BaAt2 (P-3m1)

BaAt2 was built from CaAt2 (P-3m1; itself a constructed crystal) by replacing Ca by Ba.

How was it computed?
Structure relaxed by HSE06+D3 in the program VASP. Also run on that structure: mBJ+SOC (VASP). Relaxed separately: r2SCAN+D3(BJ) (VASP) and the machine-learned potential PET-MAD-S 1.6+D3(BJ).

Computing times, on virtual CPUs of a shared Intel Xeon server
Method | k-points | One run
HSE06+D3 (VASP) | 3×3×2 | 2.4 min on 1 CPU
r2SCAN+D3(BJ) (VASP) | 7×7×4 | 1.7 min on 1 CPU
MVS (VASP) | 7×7×4 | 84 s on 1 CPU
mBJ+SOC (VASP) | 7×7×4 | 14 min on 1 CPU
DD-RSH-CAM (VASP) | 4×4×2 | 2.2 min on 2 CPUs
HSE06+BSE (VASP) | 8×8×4 | 31 min on 16 CPUs
PET-MAD-S 1.6+D3(BJ) | n/a | under 1 s on 1 CPU
One run is the wall time to compute the 3-atom cell from scratch, at fixed geometry with those k-points, plus any analysis of its bands, orbitals and charges, which differs between methods. One run of DD-RSH-CAM (VASP) leaves out the run for its permittivity. Semilocal runs correct the energies, forces and stresses of HSE06+D3 (VASP) for a coarse k-mesh, and a single run's time leaves them out. The time of a method with +BSE in its name includes its semilocal bands and screening, but not the run whose gap it borrows.

Spin-orbit coupling splits the 6p bands of At by 2 eV or more, so the gaps, masses and densities of states of a method without it are rough. HSE06+D3 (VASP): In tests on layered crystals, this functional mostly had a layer's own lattice within 1%, but put the layers 2 to 3% too far apart. The HSE06+D3 k-mesh is coarse, which can put its gap about 0.05 eV off.

Where are the atoms?
data_BaAt2
_symmetry_space_group_name_H-M 'P-3m1'
_symmetry_Int_Tables_number 164
_cell_length_a 5.177
_cell_length_b 5.177
_cell_length_c 7.256
_cell_angle_alpha 90
_cell_angle_beta 90
_cell_angle_gamma 120
loop_
_atom_site_label
_atom_site_fract_x
_atom_site_fract_y
_atom_site_fract_z
Ba1 0 0 0
At1 0.3333 0.6667 0.2603

Ba has 6 At at 3.54 Å.

What does the calculation predict?
Property | HSE06+D3 | r2SCAN+D3(BJ) | mBJ+SOC | PET-MAD-S 1.6+D3(BJ)
Band gap (eV) | 3.91 | 3.54 | 3.36 | n/a
Formation energy (eV/atom) | n/a | −2.031 | n/a | −1.865
Volume per atom (Å³) | 56.13 | 55.00 | n/a | 56.32
Bulk modulus (GPa) | 8 | 10 | n/a | 9
Harmonic-mean hole mass (m_e) | n/a | 0.66 | n/a | n/a
Shear modulus (GPa) | 4 | 4 | n/a | 3

In HSE06+D3 the gap is direct; the valence edge is mainly At p; the conduction edge is mainly At s and Ba s. Excitons were added by the Bethe-Salpeter equation (HSE06+BSE, in VASP), on r2SCAN bands moved rigidly to the gap of HSE06+D3. The equation's k-mesh and limited bands can put its refractive index 5% off, or 10% near the absorption edge. HSE06's gap is often 1 to 3 eV too narrow in a wide-gap crystal, and about 1 eV in a thin film, which puts the excitons too low by as much, and an index up to 15% too high. In HSE06+BSE, the mean refractive index at 589 nm is 2.24.

What is known of its stability?
At 0 K, rev-vdW-DF2 in the program VASP finds no imaginary vibration at the zone centre, though PET-MAD-S 1.6+D3(BJ) finds a vibration that is very soft or unstable.